Relaxed structures: Pm-3m TaIr3(100) on Pa-3 PtP2(100)

2 cells of TaIr3(100) on 1 of PtP2(100), with [01-1] along [010]; the film is strained by +4.0% and +4.0% in the plane and −2.6% along its normal. The learned potential PET-MAD placed the film on the substrate, for up to three pairs of terminations. DFT then relaxed up to 6 Å on each side of the interface, with the rest of the substrate held and the rest of the film rigid, and the same atoms of each slab alone.

The interface (18 Ir, 32 P, 16 Pt and 6 Ta atoms), relaxed in r2SCAN+rVV10:
72
Lattice="5.7128 0 0 0 5.7128 0 0 0 46.08" pbc="T T F"
P 5.02 0.727 6.888
P 3.548 3.588 6.893
Pt 2.9 0.003 7.571
Pt 5.668 2.86 7.568
P 2.221 2.241 7.991
P 0.633 5.098 7.993
P 5.078 2.217 9.714
P 3.492 5.073 9.716
Pt 2.852 2.851 10.326
Pt 0.004 5.709 10.327
P 2.219 0.636 10.934
P 0.638 3.492 10.933
P 5.085 0.628 12.538
P 3.484 3.484 12.538
Pt 2.856 0 13.166
Pt 0 2.856 13.166
P 2.228 2.228 13.794
P 0.628 5.085 13.794
P 5.085 2.228 15.395
P 3.484 5.085 15.395
Pt 0 0 16.023
Pt 2.856 2.856 16.023
P 2.228 0.628 16.651
P 0.628 3.484 16.651
P 5.085 0.628 18.251
P 3.484 3.484 18.251
Pt 2.856 0 18.879
Pt 0 2.856 18.879
P 2.228 2.228 19.507
P 0.628 5.085 19.507
P 5.085 2.228 21.108
P 3.484 5.085 21.108
Pt 0 0 21.735
Pt 2.856 2.856 21.735
P 2.228 0.628 22.363
P 0.628 3.484 22.363
P 5.082 0.646 23.963
P 3.488 3.502 23.962
Pt 2.856 0.012 24.588
Pt 0.001 2.868 24.588
P 2.226 2.25 25.207
P 0.631 5.106 25.207
P 5.054 2.297 26.868
P 3.514 5.154 26.868
Pt 0.015 0.083 27.438
Pt 2.84 2.939 27.439
P 2.191 0.764 28.004
P 0.665 3.621 28.003
Ta 5.64 1.516 29.968
Ir 2.851 1.572 29.97
Ir 0.005 4.428 29.97
Ta 2.928 4.373 29.968
Ir 1.427 0.173 31.753
Ir 4.281 0.166 31.759
Ir 1.428 3.029 31.753
Ir 4.287 3.022 31.759
Ta 0.013 1.583 33.736
Ir 2.853 1.591 33.684
Ir 0.003 4.448 33.684
Ta 2.843 4.439 33.736
Ir 1.428 0.161 35.54
Ir 4.283 0.159 35.541
Ir 1.427 3.016 35.541
Ir 4.284 3.017 35.54
Ta 0.004 1.59 37.536
Ir 2.857 1.585 37.479
Ir 0 4.441 37.479
Ta 2.86 4.446 37.536
Ir 1.429 0.156 39.223
Ir 4.29 0.16 39.222
Ir 1.433 3.016 39.222
Ir 4.285 3.012 39.223

The strained slab of Pm-3m TaIr3(100) alone (18 Ir and 6 Ta atoms), relaxed in r2SCAN+rVV10:
24
Lattice="5.7128 0 0 0 5.7128 0 0 0 22.4" pbc="T T F"
Ir 2.855 1.644 6.596
Ir 0.002 4.498 6.596
Ta 5.711 1.655 6.659
Ta 2.85 4.509 6.659
Ir 1.425 0.219 8.386
Ir 4.284 0.218 8.385
Ir 1.428 3.075 8.387
Ir 4.282 3.076 8.386
Ir 2.855 1.648 10.303
Ir 5.711 4.505 10.303
Ta 5.71 1.648 10.376
Ta 2.855 4.505 10.376
Ir 1.427 0.22 12.168
Ir 4.282 0.219 12.169
Ir 1.425 3.076 12.169
Ir 4.283 3.077 12.168
Ir 2.855 1.644 14.108
Ir 5.712 4.501 14.108
Ta 0.003 1.649 14.164
Ta 2.859 4.506 14.164
Ir 1.427 0.215 15.851
Ir 4.289 0.22 15.851
Ir 1.432 3.076 15.851
Ir 4.284 3.072 15.851

The interface (18 Ir, 32 P, 16 Pt and 6 Ta atoms), relaxed in r2SCAN+rVV10:
72
Lattice="5.7128 0 0 0 5.7128 0 0 0 46.08" pbc="T T F"
P 5.02 0.727 6.854
P 3.548 3.588 6.859
Pt 2.9 0.003 7.537
Pt 5.668 2.86 7.535
P 2.221 2.241 7.957
P 0.633 5.098 7.959
P 5.078 2.217 9.68
P 3.492 5.073 9.683
Pt 2.852 2.851 10.292
Pt 0.004 5.709 10.293
P 2.219 0.636 10.9
P 0.638 3.492 10.899
P 5.085 0.628 12.505
P 3.484 3.484 12.505
Pt 2.856 0 13.133
Pt 0 2.856 13.133
P 2.228 2.228 13.761
P 0.628 5.085 13.761
P 5.085 2.228 15.361
P 3.484 5.085 15.361
Pt 0 0 15.989
Pt 2.856 2.856 15.989
P 2.228 0.628 16.617
P 0.628 3.484 16.617
P 5.085 0.628 18.218
P 3.484 3.484 18.218
Pt 2.856 0 18.845
Pt 0 2.856 18.845
P 2.228 2.228 19.473
P 0.628 5.085 19.473
P 5.085 2.228 21.074
P 3.484 5.085 21.074
Pt 0 0 21.702
Pt 2.856 2.856 21.702
P 2.228 0.628 22.33
P 0.628 3.484 22.33
P 5.09 0.625 23.933
P 3.491 3.48 23.932
Pt 2.854 -0.001 24.558
Pt 0.017 2.856 24.557
P 2.253 2.214 25.215
P 0.621 5.069 25.212
P 5.188 2.167 26.762
P 3.41 5.026 26.762
Pt 2.987 2.776 27.382
Pt 5.616 5.628 27.378
P 2.753 0.726 28.322
P 0.165 3.577 28.311
Ir 1.507 2.707 29.893
Ir 4.309 2.753 29.862
Ir 1.403 5.564 29.89
Ir 4.321 5.61 29.865
Ta 0.011 1.286 31.64
Ta 2.903 4.142 31.637
Ir 2.888 1.258 31.728
Ir 0.027 4.113 31.729
Ir 1.457 2.696 33.625
Ir 4.311 2.694 33.63
Ir 4.318 5.548 33.629
Ir 1.461 5.553 33.625
Ta 0.026 1.268 35.425
Ta 2.883 4.124 35.425
Ir 2.891 1.265 35.489
Ir 0.034 4.121 35.489
Ir 1.458 2.691 37.419
Ir 4.315 2.693 37.42
Ir 1.458 5.55 37.42
Ir 4.314 5.547 37.419
Ta 0.031 1.269 39.171
Ir 2.889 1.26 39.233
Ir 0.033 4.117 39.233
Ta 2.887 4.125 39.171

The strained slab of Pm-3m TaIr3(100) alone (18 Ir and 6 Ta atoms), relaxed in r2SCAN+rVV10:
24
Lattice="5.7128 0 0 0 5.7128 0 0 0 22.4" pbc="T T F"
Ir 1.604 2.817 6.567
Ir 4.46 2.817 6.567
Ir 1.604 5.674 6.567
Ir 4.461 5.673 6.567
Ta 0.175 1.39 8.217
Ta 3.032 4.246 8.217
Ir 3.032 1.389 8.338
Ir 0.176 4.245 8.338
Ir 1.604 2.816 10.246
Ir 4.46 2.818 10.246
Ir 1.604 5.674 10.246
Ir 4.461 5.672 10.246
Ta 0.172 1.39 12.042
Ta 3.029 4.247 12.042
Ir 3.036 1.388 12.107
Ir 0.18 4.244 12.107
Ir 1.603 2.814 14.037
Ir 4.46 2.816 14.038
Ir 1.604 5.673 14.038
Ir 4.46 5.67 14.037
Ta 0.176 1.392 15.789
Ta 3.033 4.248 15.789
Ir 3.034 1.383 15.851
Ir 0.178 4.239 15.851
